Relaxed surfaces of VAg3O4 (I-42m)

Miller indices refer to the conventional cell with roughly a = 5.0 Å, c = 9.7 Å. A slab's termination, or an adsorbate's site, needn't be the most stable one. Unless it was free, the lattice is the bulk crystal's, which may come from another functional.

A (112) slab (12 Ag, 16 O and 4 V atoms), relaxed in r2SCAN+rVV10 with the first 12 atoms held:
32
Lattice="6.0007 0 0 0 6.9945 0 0 0 25.3845" pbc="T T F"
V 1.924 0 10.699
Ag 4.925 1.749 10.699
Ag 1.924 3.497 10.699
Ag 4.925 5.246 10.699
O 1.908 0 12.421
O 5.082 2.089 12.964
O 1.512 3.497 12.974
O 5.082 4.906 12.964
Ag 5.887 0 13.541
Ag 2.886 1.749 13.541
V 5.887 3.497 13.541
Ag 2.886 5.246 13.541
O 3.732 2.067 7.154
O 3.732 4.928 7.154
Ag 3.805 0 7.449
O 0.082 3.497 7.651
V 4.407 3.497 7.863
Ag 1.691 1.985 8.006
Ag 1.691 5.01 8.006
O 4.008 3.497 9.544
O 3.534 0 10.124
O 1.105 1.406 10.11
O 1.105 5.589 10.11
O 5.841 3.497 15.266
O 5.86 0 15.873
O 3.357 1.415 15.866
Ag 1.172 1.823 15.947
Ag 1.172 5.171 15.947
O 3.357 5.58 15.866
Ag 3.495 3.497 16.001
V 4.218 0 16.497
O 4.248 0 18.089

A (110) slab (9 Ag, 12 O and 3 V atoms), relaxed in r2SCAN+rVV10 with the first 10 atoms held:
24
Lattice="6.0007 0 0 -1.9243 5.6838 0 0 0 25.0517" pbc="T T F"
Ag 3 0 10.777
Ag -0.962 2.842 10.777
O 2.843 2.265 11.117
Ag 0 0 12.526
O 0.413 2.275 12.526
V 2.038 2.842 12.526
O 2.054 4.564 12.526
O 2.843 2.265 13.934
Ag 3 0 14.274
Ag -0.962 2.842 14.274
O -1.203 5.203 7.519
Ag -0.459 3.382 8.012
V 0.102 0.153 8.958
O 0.483 1.859 9.019
O 2.49 5.57 8.978
Ag 2.123 3.442 9.248
O -1.135 5.146 10.403
O -1.135 5.146 14.649
Ag 2.123 3.442 15.804
O 0.483 1.859 16.033
V 0.102 0.153 16.094
O 2.49 5.57 16.073
Ag -0.459 3.382 17.039
O -1.203 5.203 17.533

A (101) slab (18 Ag, 24 O and 6 V atoms), relaxed in r2SCAN+rVV10 with the first 18 atoms held:
48
Lattice="6.0007 0 0 -1.9243 9.0126 0 0 0 27.793" pbc="T T F"
Ag 3.962 3.636 11.691
Ag 0 8.142 11.691
O 1.12 1.115 12.56
O 3.158 5.621 12.56
Ag 4.925 0.487 12.794
Ag 0.962 4.993 12.794
O 3.55 2.202 13.456
O -0.413 6.708 13.456
V 1.924 1.844 13.897
V 3.962 6.35 13.897
O 1.12 3.301 14.337
O 3.158 7.807 14.337
Ag 4.925 3.201 14.999
Ag 0.962 7.707 14.999
O 1.908 0.758 15.233
O 3.946 5.264 15.233
Ag 5.887 0.052 16.102
Ag 1.924 4.558 16.102
O -0.356 4.648 8.109
O 2.816 0.325 8.195
Ag 1.908 7.472 8.231
Ag 3.616 4.275 8.698
O 5.312 1.425 8.879
Ag -1.342 8.708 8.944
O 1.968 5.619 9.278
V 3.722 1.075 9.444
V 0.241 5.343 9.488
O -0.593 6.853 9.79
O 2.895 2.496 9.944
Ag 0.664 2.106 10.566
Ag 3.216 7.1 10.831
O 1.918 9.012 10.817
O -0.002 4.309 10.854
O 5.044 1.985 16.913
Ag -0.904 6.261 16.892
O 1.327 6.624 17.01
Ag 2.769 1.929 17.095
O 1.282 3.365 17.971
O 3.692 7.646 18.094
V -0.323 2.784 18.318
O 3.206 0.025 18.408
V 1.994 7.516 18.35
O 4.642 4.167 18.683
Ag 1.137 0.211 18.912
Ag 2.683 4.801 19.26
O -0.26 1.727 19.59
Ag -0.122 5.619 19.554
O 1.664 6.675 19.852

A (112) slab (18 Ag, 24 O and 6 V atoms), relaxed in r2SCAN+rVV10 with the first 16 atoms held:
48
Lattice="6.0007 0 0 0 6.9945 0 0 0 31.0683" pbc="T T F"
O 5.082 2.089 12.964
O 1.512 3.497 12.974
O 5.082 4.906 12.964
Ag 5.887 0 13.541
Ag 2.886 1.749 13.541
V 5.887 3.497 13.541
Ag 2.886 5.246 13.541
O 5.871 3.497 15.263
O 5.474 0 15.816
O 3.044 1.408 15.806
O 3.044 5.586 15.806
V 3.849 0 16.383
Ag 0.848 1.749 16.383
Ag 3.849 3.497 16.383
Ag 0.848 5.246 16.383
O 3.833 0 18.104
O 3.415 2.079 7.274
O 3.415 4.915 7.274
Ag 3.484 0 7.41
O 5.826 3.497 7.43
V 4.196 3.497 7.882
Ag 1.369 2.035 8.158
Ag 1.369 4.959 8.158
O 4.074 3.497 9.612
O 3.24 0 9.946
O 0.847 1.424 10.25
O 0.847 5.571 10.25
V 1.697 0 10.72
Ag 4.587 1.538 10.829
Ag 2.15 3.497 10.782
Ag 4.587 5.456 10.829
O 1.892 0 12.436
O 1.374 2.084 18.591
O 1.374 4.91 18.591
O 3.823 3.497 18.707
Ag 5.193 1.566 19.014
Ag 5.193 5.428 19.014
V 2.163 3.497 19.183
Ag 1.97 0 19.519
O 2.043 3.497 20.904
O 5.519 1.412 21.381
O 5.519 5.582 21.381
Ag 5.661 3.497 21.527
Ag 3.335 1.789 21.589
Ag 3.335 5.205 21.589
O 1.983 0 21.821
V 0.257 0 22.161
O 5.995 0 23.731

A (101) slab (30 Ag, 40 O and 10 V atoms), relaxed in r2SCAN+rVV10 with the first 30 atoms held:
80
Lattice="6.0007 0 0 -1.9243 9.0126 0 0 0 36.6151" pbc="T T F"
O 1.12 3.301 14.337
O 3.158 7.807 14.337
Ag 4.925 3.201 14.999
Ag 0.962 7.707 14.999
O 1.908 0.758 15.233
O 3.946 5.264 15.233
Ag 5.887 0.052 16.102
Ag 1.924 4.558 16.102
O 5.082 2.037 16.971
O 1.12 6.543 16.971
Ag 2.886 1.409 17.205
Ag -1.076 5.915 17.205
O 1.512 3.123 17.867
O 3.55 7.63 17.867
V -0.114 2.766 18.308
V 1.924 7.272 18.308
O 5.082 4.223 18.748
O 1.12 8.729 18.748
Ag 2.886 4.123 19.41
Ag -1.076 8.629 19.41
O -0.13 1.68 19.644
O 1.908 6.186 19.644
Ag 3.849 0.973 20.513
Ag -0.114 5.48 20.513
O 3.044 2.958 21.382
O -0.919 7.465 21.382
Ag 0.848 2.33 21.616
Ag 2.886 6.837 21.616
O -0.527 4.045 22.278
O 1.512 8.552 22.278
O -0.728 4.577 8.089
Ag 1.527 7.645 8.137
O 2.444 0.502 8.333
Ag 3.306 4.14 8.907
O 1.684 5.686 8.941
O 4.994 1.419 9.029
Ag -1.735 8.67 8.96
V -0.002 5.355 9.348
V 3.405 1.081 9.625
O -0.885 6.833 9.667
O 2.695 2.502 10.281
Ag 0.447 2.063 10.62
O -0.038 4.383 10.782
Ag 2.779 6.877 10.755
O 1.54 8.864 10.87
Ag -0.589 8.093 11.559
Ag 4.297 3.525 11.939
Ag 4.846 0.329 12.56
O 1.027 1.081 12.636
O 3.176 5.593 12.551
Ag 0.957 4.995 12.77
O 3.55 2.118 13.457
O -0.413 6.716 13.453
V 1.905 1.832 13.9
V 3.963 6.349 13.895
V 3.856 3.663 22.722
V -0.118 8.192 22.718
O 1.001 0.627 23.193
O 2.991 5.096 23.153
Ag 4.783 0.4 23.919
O 3.896 2.542 24.022
Ag 0.756 4.977 24.027
O -0.139 7.055 24.023
Ag 3.562 6.62 24.627
Ag 2.167 1.449 25.081
O 1.225 3.504 25.661
Ag 1.175 7.717 25.708
Ag 4.972 3.37 25.943
O 3.466 8.438 25.928
O 3.486 4.994 26.41
O 1.871 0.193 27.039
V 1.941 4.41 26.962
V 0.159 0.146 27.317
O 0.905 5.8 27.372
O 5.554 1.703 27.54
Ag 3.409 1.688 27.77
Ag -1.205 6.224 27.795
O 2.172 3.443 28.278
Ag 2.159 7.154 28.362
O 3.945 8.184 28.722

A (110) slab (15 Ag, 20 O and 5 V atoms), relaxed in r2SCAN+rVV10 with the first 12 atoms held:
40
Lattice="6.0007 0 0 -1.9243 5.6838 0 0 0 32.0461" pbc="T T F"
O 2.843 2.265 13.934
Ag 3 0 14.274
Ag -0.962 2.842 14.274
O -1.12 5.107 14.615
V 0 0 16.023
O 0.016 1.722 16.023
Ag 2.038 2.842 16.023
O 2.451 5.116 16.023
O -1.12 5.107 17.431
Ag 3 0 17.772
Ag -0.962 2.842 17.772
O 2.843 2.265 18.112
O -1.715 5.081 7.482
Ag -0.911 3.289 8.005
V 5.723 0.087 8.942
O 0.126 1.787 8.946
O 2.127 5.502 9.13
Ag 1.671 3.38 9.32
O -1.375 5.108 10.325
Ag -0.963 2.882 10.954
Ag 0.783 5.653 11.008
O 2.817 2.281 11.098
V 2.016 2.816 12.527
O 2.028 4.539 12.549
Ag -1.673 5.371 12.493
O 0.415 2.165 12.555
O 0.415 2.165 19.491
V 2.016 2.816 19.519
O 2.028 4.539 19.497
Ag -1.673 5.371 19.554
O 2.817 2.281 20.948
Ag 0.783 5.653 21.038
Ag -0.963 2.882 21.092
O -1.375 5.108 21.721
Ag 1.671 3.38 22.726
O 2.127 5.502 22.916
V 5.723 0.087 23.104
O 0.126 1.787 23.1
Ag -0.911 3.289 24.041
O -1.715 5.081 24.564
